Relaxed structures from a DFT study of these cases:
- Zn in place of one Rh atom 0.2 Å below the Al/Rh-terminated RhAl(110) surface
- Zn in place of one Rh atom 2.3 Å below the Al/Rh-terminated RhAl(110) surface
- Zn in place of one Rh atom 4.3 Å below the Al/Rh-terminated RhAl(110) surface

They can include metastable forms, forms that only their symmetry keeps from distorting, and reference structures, such as a clean host or a free molecule. Many lattices were held, and may come from another functional. Learned potentials proposed many of the starting structures, and made any amorphous part.

A slab (36 Al, 35 Rh and 1 Zn atoms), relaxed in rev-vdW-DF2 with the first 24 atoms held:
72
Lattice="8.9631 0 0 -2.9877 8.4505 0 0 0 24.1" pbc="T T F"
Rh 4.482 0 5.5
Al 1.992 0.704 5.5
Rh -0.498 1.408 5.5
Al 5.975 2.113 5.5
Rh 3.486 2.817 5.5
Al 0.996 3.521 5.5
Rh -1.494 4.225 5.5
Al 4.979 4.929 5.5
Rh 2.49 5.634 5.5
Al 0 6.338 5.5
Rh -2.49 7.042 5.5
Al 3.984 7.746 5.5
Al 0 0 7.613
Rh 6.473 0.704 7.613
Al 3.984 1.408 7.613
Rh 1.494 2.113 7.613
Al -0.996 2.817 7.613
Rh 5.477 3.521 7.613
Al 2.988 4.225 7.613
Rh 0.498 4.929 7.613
Al -1.992 5.634 7.613
Rh 4.482 6.338 7.613
Al 1.992 7.042 7.613
Rh -0.498 7.746 7.613
Rh 4.482 0.001 9.722
Al 1.992 0.704 9.711
Rh 8.464 1.408 9.722
Al 5.975 2.113 9.711
Rh 3.484 2.816 9.719
Al 0.996 3.519 9.714
Rh -1.493 4.226 9.724
Al 4.979 4.929 9.71
Rh 2.489 5.633 9.724
Al -0.001 6.34 9.714
Rh -2.489 7.043 9.719
Al 3.984 7.746 9.711
Al 0.004 0.002 11.84
Rh 6.473 0.704 11.824
Al 3.979 1.407 11.84
Rh 1.497 2.107 11.823
Al -0.996 2.82 11.837
Rh 5.473 3.521 11.823
Al 2.986 4.227 11.837
Rh 0.498 4.929 11.82
Al -1.99 5.632 11.837
Rh 4.486 6.338 11.823
Al 1.992 7.039 11.837
Rh -0.501 7.752 11.823
Rh -0.489 1.418 13.904
Rh 3.477 2.819 13.906
Rh -1.455 4.238 13.919
Rh 2.451 5.62 13.92
Rh -2.481 7.04 13.906
Rh 1.485 8.441 13.904
Al 1.992 0.704 14.029
Al 5.971 2.11 13.959
Al 0.996 3.525 13.952
Al 4.98 4.929 13.966
Al 0 6.334 13.952
Al 3.988 7.748 13.959
Rh 6.474 0.704 15.957
Rh 1.454 2.249 15.989
Rh 5.509 3.51 15.952
Rh 4.451 6.348 15.952
Rh -0.457 7.61 15.989
Al 0.011 0.006 16.143
Al 3.974 1.402 16.143
Al 7.915 2.743 16.162
Al 3.105 4.207 16.159
Al 6.855 5.652 16.159
Al 2.045 7.117 16.163
Zn 0.499 4.93 16.424

A slab (36 Al, 35 Rh and 1 Zn atoms), relaxed in rev-vdW-DF2 with the first 24 atoms held:
72
Lattice="8.9631 0 0 -2.9877 8.4505 0 0 0 24.1" pbc="T T F"
Rh 4.482 0 5.5
Al 1.992 0.704 5.5
Rh -0.498 1.408 5.5
Al 5.975 2.113 5.5
Rh 3.486 2.817 5.5
Al 0.996 3.521 5.5
Rh -1.494 4.225 5.5
Al 4.979 4.929 5.5
Rh 2.49 5.634 5.5
Al 0 6.338 5.5
Rh -2.49 7.042 5.5
Al 3.984 7.746 5.5
Al 0 0 7.613
Rh 6.473 0.704 7.613
Al 3.984 1.408 7.613
Rh 1.494 2.113 7.613
Al -0.996 2.817 7.613
Rh 5.477 3.521 7.613
Al 2.988 4.225 7.613
Rh 0.498 4.929 7.613
Al -1.992 5.634 7.613
Rh 4.482 6.338 7.613
Al 1.992 7.042 7.613
Rh -0.498 7.746 7.613
Rh 4.48 0.005 9.717
Al 1.994 0.705 9.713
Rh -0.498 1.408 9.727
Al 5.974 2.112 9.713
Rh 3.487 2.812 9.717
Al 0.994 3.523 9.714
Rh 7.464 4.224 9.723
Al 4.979 4.932 9.714
Rh 2.49 5.634 9.728
Al 0.001 6.335 9.713
Rh -2.484 7.043 9.723
Al 3.985 7.744 9.714
Al 0.001 0 11.835
Rh 6.468 0.7 11.827
Rh 1.499 2.117 11.827
Al 7.966 2.816 11.835
Rh 5.472 3.521 11.827
Al 2.993 4.213 11.815
Al -1.992 5.634 11.834
Al 1.986 7.054 11.815
Rh -0.492 7.746 11.827
Al 3.984 1.408 11.863
Rh 0.53 4.939 11.851
Rh 4.45 6.328 11.851
Rh -0.498 1.408 13.898
Rh 3.467 2.864 13.902
Rh -1.478 4.221 13.891
Rh 6.458 7.047 13.891
Rh 1.512 8.403 13.902
Al 2.002 0.707 13.986
Al 5.966 2.109 13.986
Al 0.965 3.471 13.98
Al 5.044 4.912 13.976
Al -0.064 6.354 13.976
Al 4.015 7.796 13.98
Zn 2.49 5.634 14.11
Rh 0.566 4.954 15.941
Rh 4.414 6.313 15.941
Rh 6.467 0.696 15.978
Rh 1.5 2.12 15.978
Rh 5.474 3.528 15.971
Rh -0.495 7.739 15.971
Al -1.992 5.634 16.147
Al 3.984 1.408 16.201
Al -0.996 2.828 16.16
Al 5.975 8.439 16.16
Al 3.009 4.165 16.401
Al 1.971 7.102 16.402

A slab (36 Al, 35 Rh and 1 Zn atoms), relaxed in rev-vdW-DF2 with the first 24 atoms held:
72
Lattice="8.9631 0 0 -2.9877 8.4505 0 0 0 24.1" pbc="T T F"
Rh 4.482 0 5.5
Al 1.992 0.704 5.5
Rh -0.498 1.408 5.5
Al 5.975 2.113 5.5
Rh 3.486 2.817 5.5
Al 0.996 3.521 5.5
Rh -1.494 4.225 5.5
Al 4.979 4.929 5.5
Rh 2.49 5.634 5.5
Al 0 6.338 5.5
Rh -2.49 7.042 5.5
Al 3.984 7.746 5.5
Al 0 0 7.613
Rh 6.473 0.704 7.613
Al 3.984 1.408 7.613
Rh 1.494 2.113 7.613
Al -0.996 2.817 7.613
Rh 5.477 3.521 7.613
Al 2.988 4.225 7.613
Rh 0.498 4.929 7.613
Al -1.992 5.634 7.613
Rh 4.482 6.338 7.613
Al 1.992 7.042 7.613
Rh -0.498 7.746 7.613
Al 1.992 0.704 9.729
Rh -0.494 1.41 9.728
Al 5.976 2.114 9.712
Rh 3.486 2.817 9.729
Al 1.004 3.501 9.68
Rh -1.47 4.233 9.746
Al 4.98 4.929 9.711
Rh 2.466 5.626 9.746
Al -0.008 6.358 9.68
Rh -2.49 7.041 9.729
Al 3.983 7.745 9.712
Rh 1.49 8.449 9.728
Rh 6.473 0.704 11.828
Rh 1.481 2.155 11.828
Al 7.942 2.773 11.846
Rh 5.495 3.518 11.827
Al 3.044 4.21 11.845
Al 6.915 5.649 11.845
Rh 4.465 6.341 11.827
Al 2.017 7.086 11.846
Rh -0.485 7.704 11.828
Al 0.009 0.003 11.852
Al 3.975 1.405 11.852
Zn 0.498 4.929 11.892
Rh -0.492 1.409 13.909
Rh 3.48 2.815 13.907
Rh -1.463 4.237 13.871
Rh 2.46 5.622 13.871
Rh -2.484 7.044 13.907
Rh 1.489 8.449 13.909
Al 1.992 0.704 14
Al 5.977 2.117 13.991
Al 4.98 4.929 13.992
Al 3.982 7.741 13.991
Al 1.01 3.477 14.056
Al -0.013 6.381 14.056
Rh 6.474 0.704 15.972
Rh 1.502 2.098 16.017
Rh 5.476 3.523 15.976
Rh 0.498 4.929 15.988
Rh 4.483 6.335 15.976
Rh -0.506 7.76 16.017
Al 3.99 1.41 16.186
Al 7.965 2.818 16.189
Al 2.987 4.227 16.188
Al -1.991 5.631 16.188
Al 1.994 7.041 16.189
Al 5.969 8.449 16.187
